Relaxed structures: Fm-3m Ag(110) on Fm-3m Rb2PtCl6(110)

6 cells of Ag(110) on 1 of Rb2PtCl6(110), with [1-1-1] along [1-10]; the film is strained by −1.7% and −1.7% in the plane and +1.8% along its normal. The learned potential PET-MAD placed the film on the substrate, for up to three pairs of terminations. DFT then relaxed up to 6 Å on each side of the interface, with the rest of the substrate held and the rest of the film rigid, and the same atoms of each slab alone.

The interface (48 Ag, 36 Cl, 6 Pt and 12 Rb atoms), relaxed in r2SCAN+rVV10:
102
Lattice="6.9548 0 0 0 9.8356 0 0 0 46.08" pbc="T T F"
Cl 1.808 4.913 6.616
Cl 5.142 4.918 6.611
Cl 3.479 2.581 8.242
Pt 3.477 4.92 8.237
Cl 3.475 7.259 8.236
Rb 0.002 2.614 8.344
Rb 0.001 7.222 8.345
Cl 1.841 4.918 9.919
Cl 5.117 4.92 9.915
Cl 1.637 0 10.029
Cl 5.317 9.834 10.032
Pt 0 0.002 11.702
Cl 0 2.335 11.717
Rb 3.478 2.467 11.719
Rb 3.479 7.368 11.718
Cl 0.001 7.504 11.72
Cl 1.65 0 13.357
Cl 5.305 0 13.357
Cl 1.828 4.918 13.536
Cl 5.127 4.918 13.536
Rb 0 2.459 15.185
Cl 3.477 2.585 15.185
Pt 3.477 4.918 15.185
Cl 3.477 7.251 15.185
Rb 0 7.377 15.185
Cl 1.828 4.918 16.835
Cl 5.127 4.918 16.835
Cl 1.65 0 17.013
Cl 5.305 0 17.013
Pt 0 0 18.663
Cl 0 2.333 18.663
Rb 3.477 2.459 18.663
Rb 3.477 7.377 18.663
Cl 0 7.503 18.663
Cl 1.65 0 20.312
Cl 5.305 0 20.312
Cl 1.828 4.918 20.49
Cl 5.127 4.918 20.49
Cl 3.478 2.5 21.983
Rb 6.936 2.283 22.114
Pt 3.484 4.835 22.124
Cl 3.474 7.171 22.17
Rb 0.002 7.371 22.15
Cl 5.223 4.766 23.731
Cl 1.853 4.739 23.816
Cl 5.481 9.568 23.952
Rb 3.876 2.126 25.096
Rb 3.688 7.069 25.357
Cl 1.843 9.61 25.624
Cl 0.172 6.931 26.488
Pt 6.839 9.224 26.741
Cl 6.505 1.691 27.015
Cl 4.764 8.812 27.717
Cl 2.833 2.437 27.986
Ag 0.449 7.802 29.205
Ag 2.583 9.556 29.244
Ag 5.001 1.355 29.346
Ag 0.345 3.002 29.291
Ag 2.696 4.7 29.289
Ag 5.048 6.191 29.281
Ag 0.373 5.407 30.721
Ag 2.703 7.051 30.693
Ag 0.354 0.459 30.756
Ag 2.665 2.131 30.841
Ag 5.006 3.802 30.758
Ag 5.019 8.664 30.769
Ag 5.003 1.302 32.214
Ag 0.346 2.944 32.212
Ag 2.674 4.593 32.247
Ag 4.996 6.224 32.239
Ag 0.376 7.827 32.201
Ag 2.687 9.464 32.188
Ag 0.363 0.462 33.702
Ag 2.67 2.108 33.698
Ag 4.99 3.758 33.695
Ag 0.353 5.39 33.694
Ag 2.676 7.033 33.686
Ag 5.002 8.661 33.69
Ag 4.992 1.29 35.161
Ag 0.356 2.929 35.161
Ag 2.674 4.568 35.161
Ag 4.992 6.207 35.161
Ag 0.356 7.847 35.161
Ag 2.674 9.486 35.161
Ag 0.358 0.472 36.617
Ag 2.676 2.111 36.617
Ag 4.994 3.751 36.617
Ag 0.358 5.39 36.617
Ag 2.676 7.029 36.617
Ag 4.994 8.669 36.617
Ag 4.991 1.291 38.128
Ag 0.354 2.93 38.128
Ag 2.673 4.569 38.128
Ag 4.991 6.208 38.128
Ag 0.354 7.848 38.128
Ag 2.673 9.487 38.128
Ag 0.353 0.471 39.495
Ag 2.671 2.11 39.495
Ag 4.99 3.75 39.495
Ag 0.353 5.389 39.495
Ag 2.671 7.028 39.495
Ag 4.99 8.667 39.495

The slab of Fm-3m Rb2PtCl6(110) alone (36 Cl, 6 Pt and 12 Rb atoms), relaxed in r2SCAN+rVV10:
54
Lattice="6.9548 0 0 0 9.8356 0 0 0 34.56" pbc="T T F"
Cl 1.808 4.913 6.973
Cl 5.142 4.918 6.967
Cl 3.479 2.581 8.599
Pt 3.477 4.92 8.593
Cl 3.475 7.259 8.592
Rb 0.002 2.614 8.7
Rb 0.001 7.222 8.702
Cl 1.841 4.918 10.276
Cl 5.117 4.92 10.272
Cl 1.637 0 10.386
Cl 5.317 9.834 10.388
Pt 0 0.002 12.059
Cl 0 2.335 12.074
Rb 3.478 2.467 12.076
Rb 3.479 7.368 12.074
Cl 0.001 7.504 12.077
Cl 1.65 0 13.714
Cl 5.305 0 13.714
Cl 1.828 4.918 13.892
Cl 5.127 4.918 13.892
Rb 0 2.459 15.542
Cl 3.477 2.585 15.542
Pt 3.477 4.918 15.542
Cl 3.477 7.251 15.542
Rb 0 7.377 15.542
Cl 1.828 4.918 17.191
Cl 5.127 4.918 17.191
Cl 1.65 0 17.37
Cl 5.305 0 17.37
Pt 0 0 19.019
Cl 0 2.333 19.019
Rb 3.477 2.459 19.019
Rb 3.477 7.377 19.019
Cl 0 7.503 19.019
Cl 1.65 0 20.669
Cl 5.305 0 20.669
Cl 1.828 4.918 20.847
Cl 5.127 4.918 20.847
Rb 0.002 2.453 22.495
Cl 3.478 2.587 22.487
Pt 3.478 4.918 22.499
Cl 3.478 7.249 22.487
Rb 0 7.384 22.496
Cl 1.838 4.919 24.161
Cl 5.117 4.919 24.161
Cl 1.646 0 24.276
Cl 5.314 0.001 24.275
Cl 0.002 2.337 25.934
Rb 3.481 2.294 25.868
Cl 0.002 7.502 25.937
Rb 3.478 7.545 25.869
Pt 0.002 0.001 25.952
Cl 1.661 0.002 27.575
Cl 5.297 0.002 27.574

The strained slab of Fm-3m Ag(110) alone (48 Ag atoms), relaxed in r2SCAN+rVV10:
48
Lattice="6.9548 0 0 0 9.8356 0 0 0 24" pbc="T T F"
Ag 5.052 1.02 6.927
Ag 0.414 2.66 6.928
Ag 2.732 4.298 6.928
Ag 5.054 5.934 6.928
Ag 0.419 7.57 6.926
Ag 2.736 9.212 6.927
Ag 0.417 0.197 8.292
Ag 2.735 1.835 8.296
Ag 5.051 3.476 8.3
Ag 0.416 5.115 8.303
Ag 2.737 6.754 8.3
Ag 5.056 8.393 8.295
Ag 5.055 1.014 9.812
Ag 0.418 2.653 9.814
Ag 2.736 4.293 9.815
Ag 5.053 5.934 9.816
Ag 0.416 7.574 9.814
Ag 2.736 9.211 9.812
Ag 0.417 0.194 11.265
Ag 2.735 1.833 11.266
Ag 5.053 3.472 11.265
Ag 0.416 5.112 11.266
Ag 2.734 6.752 11.266
Ag 5.052 8.391 11.266
Ag 5.052 1.013 12.74
Ag 0.416 2.652 12.74
Ag 2.734 4.291 12.74
Ag 5.052 5.93 12.74
Ag 0.416 7.57 12.74
Ag 2.734 9.209 12.74
Ag 0.418 0.195 14.196
Ag 2.736 1.835 14.196
Ag 5.054 3.474 14.196
Ag 0.418 5.113 14.196
Ag 2.736 6.752 14.196
Ag 5.054 8.392 14.196
Ag 5.051 1.014 15.707
Ag 0.414 2.653 15.707
Ag 2.733 4.292 15.707
Ag 5.051 5.931 15.707
Ag 0.414 7.571 15.707
Ag 2.733 9.21 15.707
Ag 0.413 0.194 17.074
Ag 2.732 1.833 17.074
Ag 5.05 3.473 17.074
Ag 0.413 5.112 17.074
Ag 2.732 6.751 17.074
Ag 5.05 8.39 17.074
